Relaxed surfaces of PtAu3Ga8 (Pm-3m)

Miller indices refer to the conventional cell with roughly a = 6.0 Å. A slab's termination, or an adsorbate's site, needn't be the most stable one. Unless it was free, the lattice is the bulk crystal's, which may come from another functional.

A (111) slab (9 Au, 24 Ga and 3 Pt atoms), relaxed in r2SCAN:
36
Lattice="8.574 0 0 4.287 7.4253 0 0 0 23.0801" pbc="T T F"
Ga 0 0 7.209
Ga 6.496 3.75 7.27
Ga 10.652 3.75 7.27
Ga 8.574 7.35 7.27
Au 2.15 1.241 7.999
Au 6.424 1.241 7.999
Au 4.287 4.942 7.999
Pt 8.574 4.95 8.077
Ga 8.574 2.507 8.842
Ga 6.458 6.172 8.842
Ga 10.69 6.172 8.842
Ga 4.287 2.475 8.919
Ga 8.574 4.95 10.619
Ga 2.186 1.262 10.69
Ga 6.388 1.262 10.69
Ga 4.287 4.901 10.69
Pt 4.287 2.475 11.54
Au 8.574 2.475 11.54
Au 6.43 6.188 11.54
Au 10.717 6.188 11.54
Ga 4.287 0.049 12.391
Ga 2.186 3.688 12.391
Ga 6.388 3.688 12.391
Ga 0 0 12.461
Ga 8.574 2.443 14.238
Ga 4.287 2.475 14.161
Ga 6.403 6.204 14.238
Ga 10.745 6.204 14.238
Pt 0 0 15.003
Au 4.287 0.008 15.081
Au 2.15 3.709 15.081
Au 6.424 3.709 15.081
Ga 2.078 1.2 15.81
Ga 6.496 1.2 15.81
Ga 4.287 5.025 15.81
Ga 8.574 4.95 15.872

A (111) slab with H added as an adsorbate (9 Au, 24 Ga, 1 H and 3 Pt atoms), relaxed in r2SCAN with the first 24 atoms held:
37
Lattice="8.574 0 0 4.287 7.4253 0 0 0 23.0801" pbc="T T F"
Ga 0 0 5.959
Ga 6.496 3.75 6.02
Ga 10.652 3.75 6.02
Ga 8.574 7.35 6.02
Au 2.15 1.241 6.749
Au 6.424 1.241 6.749
Au 4.287 4.942 6.749
Pt 8.574 4.95 6.827
Ga 8.574 2.507 7.592
Ga 6.458 6.172 7.592
Ga 10.69 6.172 7.592
Ga 4.287 2.475 7.669
Ga 2.186 1.262 9.44
Ga 6.388 1.262 9.44
Ga 4.287 4.901 9.44
Ga 8.574 4.95 9.369
Pt 4.287 2.475 10.29
Au 8.574 2.475 10.29
Au 6.43 6.188 10.29
Au 10.717 6.188 10.29
Ga 4.287 0.049 11.141
Ga 2.186 3.688 11.141
Ga 6.388 3.688 11.141
Ga 0 0 11.211
Ga 4.298 2.482 12.891
Ga 8.587 2.431 12.982
Ga 6.399 6.221 12.982
Ga 10.773 6.22 12.983
Au 4.3 0.004 13.808
Au 2.153 3.722 13.808
Au 6.447 3.722 13.805
Pt 0.013 0.007 13.91
Ga 2.14 1.235 14.48
Ga 6.46 1.236 14.478
Ga 4.301 4.977 14.478
Ga 8.586 4.957 14.556
H 0.021 0.012 15.525

A (111) slab with H added as an adsorbate (9 Au, 24 Ga, 1 H and 3 Pt atoms), relaxed in r2SCAN with the first 24 atoms held:
37
Lattice="8.574 0 0 4.287 7.4253 0 0 0 23.0801" pbc="T T F"
Ga 0 0 5.959
Ga 6.496 3.75 6.02
Ga 10.652 3.75 6.02
Ga 8.574 7.35 6.02
Au 2.15 1.241 6.749
Au 6.424 1.241 6.749
Au 4.287 4.942 6.749
Pt 8.574 4.95 6.827
Ga 8.574 2.507 7.592
Ga 6.458 6.172 7.592
Ga 10.69 6.172 7.592
Ga 4.287 2.475 7.669
Ga 2.186 1.262 9.44
Ga 6.388 1.262 9.44
Ga 4.287 4.901 9.44
Ga 8.574 4.95 9.369
Pt 4.287 2.475 10.29
Au 8.574 2.475 10.29
Au 6.43 6.188 10.29
Au 10.717 6.188 10.29
Ga 4.287 0.049 11.141
Ga 2.186 3.688 11.141
Ga 6.388 3.688 11.141
Ga 0 0 11.211
Ga 4.288 2.476 12.943
Ga 8.575 2.477 13.049
Ga 6.432 6.187 13.049
Ga 10.717 6.188 13.05
Pt 0.001 0 13.734
Au 4.288 0.002 13.776
Au 2.146 3.712 13.776
Au 6.43 3.712 13.775
Ga 2.09 1.207 14.448
Ga 6.485 1.207 14.448
Ga 4.288 5.013 14.448
Ga 8.575 4.951 14.649
H 8.574 4.95 16.207

A (111) slab with CO added as an adsorbate (9 Au, 1 C, 24 Ga, 1 O and 3 Pt atoms), relaxed in r2SCAN with the first 24 atoms held:
38
Lattice="8.574 0 0 4.287 7.4253 0 0 0 23.0801" pbc="T T F"
Ga 0 0 5.959
Ga 6.496 3.75 6.02
Ga 10.652 3.75 6.02
Ga 8.574 7.35 6.02
Au 2.15 1.241 6.749
Au 6.424 1.241 6.749
Au 4.287 4.942 6.749
Pt 8.574 4.95 6.827
Ga 8.574 2.507 7.592
Ga 6.458 6.172 7.592
Ga 10.69 6.172 7.592
Ga 4.287 2.475 7.669
Ga 2.186 1.262 9.44
Ga 6.388 1.262 9.44
Ga 4.287 4.901 9.44
Ga 8.574 4.95 9.369
Pt 4.287 2.475 10.29
Au 8.574 2.475 10.29
Au 6.43 6.188 10.29
Au 10.717 6.188 10.29
Ga 4.287 0.049 11.141
Ga 2.186 3.688 11.141
Ga 6.388 3.688 11.141
Ga 0 0 11.211
Ga 4.287 2.478 12.843
Ga 8.574 2.383 12.989
Ga 6.347 6.245 12.986
Ga 10.801 6.245 12.986
Au 6.446 3.728 13.788
Au 10.702 3.729 13.787
Au 8.574 7.413 13.791
Pt 8.574 0.011 14.102
Ga 2.221 1.29 14.502
Ga 6.353 1.29 14.503
Ga 4.287 4.872 14.49
Ga 8.574 4.955 14.507
C 8.574 0.008 16.004
O 8.574 0.011 17.152

A (111) slab with CO added as an adsorbate (9 Au, 1 C, 24 Ga, 1 O and 3 Pt atoms), relaxed in r2SCAN with the first 24 atoms held:
38
Lattice="8.574 0 0 4.287 7.4253 0 0 0 23.0801" pbc="T T F"
Ga 0 0 5.959
Ga 6.496 3.75 6.02
Ga 10.652 3.75 6.02
Ga 8.574 7.35 6.02
Au 2.15 1.241 6.749
Au 6.424 1.241 6.749
Au 4.287 4.942 6.749
Pt 8.574 4.95 6.827
Ga 8.574 2.507 7.592
Ga 6.458 6.172 7.592
Ga 10.69 6.172 7.592
Ga 4.287 2.475 7.669
Ga 2.186 1.262 9.44
Ga 6.388 1.262 9.44
Ga 4.287 4.901 9.44
Ga 8.574 4.95 9.369
Pt 4.287 2.475 10.29
Au 8.574 2.475 10.29
Au 6.43 6.188 10.29
Au 10.717 6.188 10.29
Ga 4.287 0.049 11.141
Ga 2.186 3.688 11.141
Ga 6.388 3.688 11.141
Ga 0 0 11.211
Ga 4.316 2.458 12.852
Ga 8.58 2.372 12.975
Ga 6.398 6.206 12.993
Ga 10.809 6.233 12.975
Au 2.191 3.685 13.788
Au 6.481 3.681 13.796
Au 8.626 7.397 13.796
Pt 4.325 7.403 13.942
Ga 2.191 1.22 14.494
Ga 4.325 4.917 14.494
Ga 8.629 4.918 14.483
Ga 6.19 1.375 14.843
C 7.921 0.376 15.783
O 8.141 0.249 16.92

A (111) slab with CO added as an adsorbate (9 Au, 1 C, 24 Ga, 1 O and 3 Pt atoms), relaxed in r2SCAN with the first 24 atoms held:
38
Lattice="8.574 0 0 4.287 7.4253 0 0 0 23.0801" pbc="T T F"
Ga 0 0 5.959
Ga 6.496 3.75 6.02
Ga 10.652 3.75 6.02
Ga 8.574 7.35 6.02
Au 2.15 1.241 6.749
Au 6.424 1.241 6.749
Au 4.287 4.942 6.749
Pt 8.574 4.95 6.827
Ga 8.574 2.507 7.592
Ga 6.458 6.172 7.592
Ga 10.69 6.172 7.592
Ga 4.287 2.475 7.669
Ga 2.186 1.262 9.44
Ga 6.388 1.262 9.44
Ga 4.287 4.901 9.44
Ga 8.574 4.95 9.369
Pt 4.287 2.475 10.29
Au 8.574 2.475 10.29
Au 6.43 6.188 10.29
Au 10.717 6.188 10.29
Ga 4.287 0.049 11.141
Ga 2.186 3.688 11.141
Ga 6.388 3.688 11.141
Ga 0 0 11.211
Ga 8.61 2.447 13.037
Ga 4.3 2.468 12.961
Ga 6.42 6.194 13.009
Ga 10.76 6.17 13.037
Pt 4.305 7.415 13.717
Au 6.451 3.72 13.785
Au 8.578 7.404 13.785
Au 2.179 3.692 13.876
Ga 6.488 1.204 14.357
Ga 2.093 1.168 14.509
Ga 4.322 5.029 14.509
Ga 8.587 4.943 14.595
C 6.315 1.304 16.375
O 6.203 1.369 17.504
